Relaxed structures: ThOHCl

One point defect at a time was put into ThOHCl: O vacancy; Cl vacancy. The perfect cell has 32 atoms. Its lattice was held, and the atoms relaxed.

ThOHCl (R-3m), relaxed in rVV10 (our DFT code):
{"group": "R-3m", "cell": {"a": 3.956, "c": 30.185}, "sites": [["Cl", "6c", 0, 0, 0.2875], ["H", "6c", 0, 0, 0.4396], ["O", "6c", 0, 0, 0.1907], ["Th", "6c", 0, 0, 0.1126]]}

ThOHCl (R-3m), relaxed in optPBE-vdW (VASP):
{"group": "R-3m", "cell": {"a": 3.946, "c": 30.661}, "sites": [["Cl", "6c", 0, 0, 0.2854], ["H", "6c", 0, 0, 0.441], ["O", "6c", 0, 0, 0.1902], ["Th", "6c", 0, 0, 0.1136]]}

ThOHCl (R-3m), relaxed in r2SCAN+D4 (our DFT code):
{"group": "R-3m", "cell": {"a": 3.918, "c": 30.522}, "sites": [["Cl", "6c", 0, 0, 0.2848], ["H", "6c", 0, 0, 0.4415], ["O", "6c", 0, 0, 0.1901], ["Th", "6c", 0, 0, 0.1139]]}

A neutral O vacancy in ThOHCl (R-3m), 32-atom cell, relaxed in r2SCAN+D3(BJ) (our DFT code):
{"group": "R3m", "cell": {"a": 7.83, "c": 30.321}, "sites": [["Cl", "3a", 0, 0, 0.2813], ["Cl", "3a", 0, 0, 0.7146], ["Cl", "9b", 0.1709, 0.3419, 0.6193], ["Cl", "9b", 0.1716, 0.3432, 0.0487], ["H", "3a", 0, 0, 0.4472], ["H", "3a", 0, 0, 0.5608], ["H", "9b", 0.0027, 0.5013, 0.4398], ["H", "9b", 0.1693, 0.3386, 0.8879], ["O", "3a", 0, 0, 0.8101], ["O", "9b", 0.0036, 0.5018, 0.1904], ["O", "9b", 0.0132, 0.5066, 0.8109], ["Th", "3a", 0, 0, 0.1134], ["Th", "3a", 0, 0, 0.8866], ["Th", "9b", 0.1673, 0.3346, 0.4476], ["Th", "9b", 0.1683, 0.3366, 0.2205]]}

A neutral O vacancy in ThOHCl (R-3m), 32-atom cell, relaxed in rVV10 (our DFT code):
{"group": "R3m", "cell": {"a": 7.913, "c": 30.185}, "sites": [["Cl", "3a", 0, 0, 0.2831], ["Cl", "3a", 0, 0, 0.7126], ["Cl", "9b", 0.1712, 0.3424, 0.6213], ["Cl", "9b", 0.1726, 0.3452, 0.0468], ["H", "3a", 0, 0, 0.4466], ["H", "3a", 0, 0, 0.5622], ["H", "9b", 0.0028, 0.5014, 0.4382], ["H", "9b", 0.1694, 0.3388, 0.8893], ["O", "3a", 0, 0, 0.8097], ["O", "9b", 0.0039, 0.5019, 0.1908], ["O", "9b", 0.0146, 0.5073, 0.8106], ["Th", "3a", 0, 0, 0.1123], ["Th", "3a", 0, 0, 0.8875], ["Th", "9b", 0.1674, 0.3347, 0.4467], ["Th", "9b", 0.1683, 0.3366, 0.2215]]}

A neutral O vacancy in ThOHCl (R-3m), 32-atom cell, relaxed in optPBE-vdW (VASP):
{"group": "R3m", "cell": {"a": 7.893, "c": 30.661}, "sites": [["Cl", "3a", 0, 0, 0.2811], ["Cl", "3a", 0, 0, 0.7148], ["Cl", "9b", 0.1712, 0.3423, 0.6191], ["Cl", "9b", 0.1721, 0.3442, 0.0489], ["H", "3a", 0, 0, 0.4477], ["H", "3a", 0, 0, 0.5609], ["H", "9b", 0.0029, 0.5014, 0.4397], ["H", "9b", 0.1694, 0.3388, 0.8878], ["O", "3a", 0, 0, 0.8102], ["O", "9b", 0.0039, 0.5019, 0.1903], ["O", "9b", 0.0143, 0.5071, 0.811], ["Th", "3a", 0, 0, 0.1135], ["Th", "3a", 0, 0, 0.8865], ["Th", "9b", 0.1674, 0.3347, 0.4477], ["Th", "9b", 0.1683, 0.3366, 0.2204]]}

A neutral O vacancy in ThOHCl (R-3m), 32-atom cell, relaxed in r2SCAN+D4 (our DFT code):
{"group": "R3m", "cell": {"a": 7.836, "c": 30.522}, "sites": [["Cl", "3a", 0, 0, 0.2846], ["Cl", "3a", 0, 0, 0.7195], ["Cl", "9b", 0.0085, 0.5043, 0.7148], ["Cl", "9b", 0.0097, 0.5048, 0.2839], ["H", "3a", 0, 0, 0.4396], ["H", "3a", 0, 0, 0.5525], ["H", "9b", 0.0054, 0.5027, 0.4458], ["H", "9b", 0.168, 0.336, 0.8931], ["O", "3a", 0, 0, 0.1897], ["O", "9b", 0.1685, 0.3369, 0.1431], ["O", "9b", 0.1733, 0.3465, 0.5223], ["Th", "3a", 0, 0, 0.1138], ["Th", "3a", 0, 0, 0.8863], ["Th", "9b", 0.0013, 0.5007, 0.8854], ["Th", "9b", 0.0033, 0.5016, 0.1132]]}

A neutral Cl vacancy in ThOHCl (R-3m), 32-atom cell, spin-polarized, relaxed in r2SCAN+D3(BJ) (our DFT code):
{"group": "R3m", "cell": {"a": 7.83, "c": 30.321}, "sites": [["Cl", "3a", 0, 0, 0.714], ["Cl", "9b", 0.0052, 0.5026, 0.2854], ["Cl", "9b", 0.1675, 0.335, 0.0472], ["H", "3a", 0, 0, 0.4409], ["H", "3a", 0, 0, 0.5567], ["H", "9b", 0.1669, 0.3337, 0.7739], ["H", "9b", 0.1688, 0.3376, 0.8959], ["O", "3a", 0, 0, 0.1903], ["O", "3a", 0, 0, 0.8091], ["O", "9b", 0.1667, 0.3334, 0.1426], ["O", "9b", 0.1685, 0.337, 0.5232], ["Th", "3a", 0, 0, 0.1135], ["Th", "3a", 0, 0, 0.8867], ["Th", "9b", 0.167, 0.334, 0.4464], ["Th", "9b", 0.1671, 0.3342, 0.2192]]}

A neutral Cl vacancy in ThOHCl (R-3m), 32-atom cell, spin-polarized, relaxed in rVV10 (our DFT code):
{"group": "R3m", "cell": {"a": 7.913, "c": 30.185}, "sites": [["Cl", "3a", 0, 0, 0.7121], ["Cl", "9b", 0.0053, 0.5026, 0.2873], ["Cl", "9b", 0.1682, 0.3364, 0.0451], ["H", "3a", 0, 0, 0.44], ["H", "3a", 0, 0, 0.5583], ["H", "9b", 0.1668, 0.3336, 0.7723], ["H", "9b", 0.169, 0.3381, 0.8977], ["O", "3a", 0, 0, 0.1915], ["O", "3a", 0, 0, 0.8087], ["O", "9b", 0.0012, 0.5006, 0.8089], ["O", "9b", 0.1684, 0.3368, 0.5236], ["Th", "3a", 0, 0, 0.1127], ["Th", "3a", 0, 0, 0.8877], ["Th", "9b", 0.1671, 0.3342, 0.4454], ["Th", "9b", 0.1674, 0.3348, 0.2201]]}

A neutral Cl vacancy in ThOHCl (R-3m), 32-atom cell, spin-polarized, relaxed in optPBE-vdW (VASP):
{"group": "R3m", "cell": {"a": 7.893, "c": 30.661}, "sites": [["Cl", "3a", 0, 0, 0.7142], ["Cl", "9b", 0.0054, 0.5027, 0.2852], ["Cl", "9b", 0.1679, 0.3358, 0.0473], ["H", "3a", 0, 0, 0.4412], ["H", "3a", 0, 0, 0.5568], ["H", "9b", 0.1668, 0.3336, 0.7738], ["H", "9b", 0.1689, 0.3379, 0.896], ["O", "3a", 0, 0, 0.1907], ["O", "3a", 0, 0, 0.8091], ["O", "9b", 0.0006, 0.5003, 0.8093], ["O", "9b", 0.1684, 0.3369, 0.5232], ["Th", "3a", 0, 0, 0.1137], ["Th", "3a", 0, 0, 0.8865], ["Th", "9b", 0.1671, 0.3341, 0.4464], ["Th", "9b", 0.1674, 0.3347, 0.219]]}

A neutral Cl vacancy in ThOHCl (R-3m), 32-atom cell, spin-polarized, relaxed in r2SCAN+D4 (our DFT code):
{"group": "R3m", "cell": {"a": 7.836, "c": 30.522}, "sites": [["Cl", "3a", 0, 0, 0.2853], ["Cl", "9b", 0.0012, 0.5006, 0.2854], ["Cl", "9b", 0.1693, 0.3386, 0.0487], ["H", "3a", 0, 0, 0.4438], ["H", "3a", 0, 0, 0.5589], ["H", "9b", 0.0004, 0.5002, 0.559], ["H", "9b", 0.0043, 0.5022, 0.4379], ["O", "3a", 0, 0, 0.1907], ["O", "3a", 0, 0, 0.8099], ["O", "9b", 0.0002, 0.5001, 0.1906], ["O", "9b", 0.0038, 0.5019, 0.8103], ["Th", "3a", 0, 0, 0.1137], ["Th", "3a", 0, 0, 0.8862], ["Th", "9b", 0.0006, 0.5003, 0.8866], ["Th", "9b", 0.0009, 0.5004, 0.1145]]}
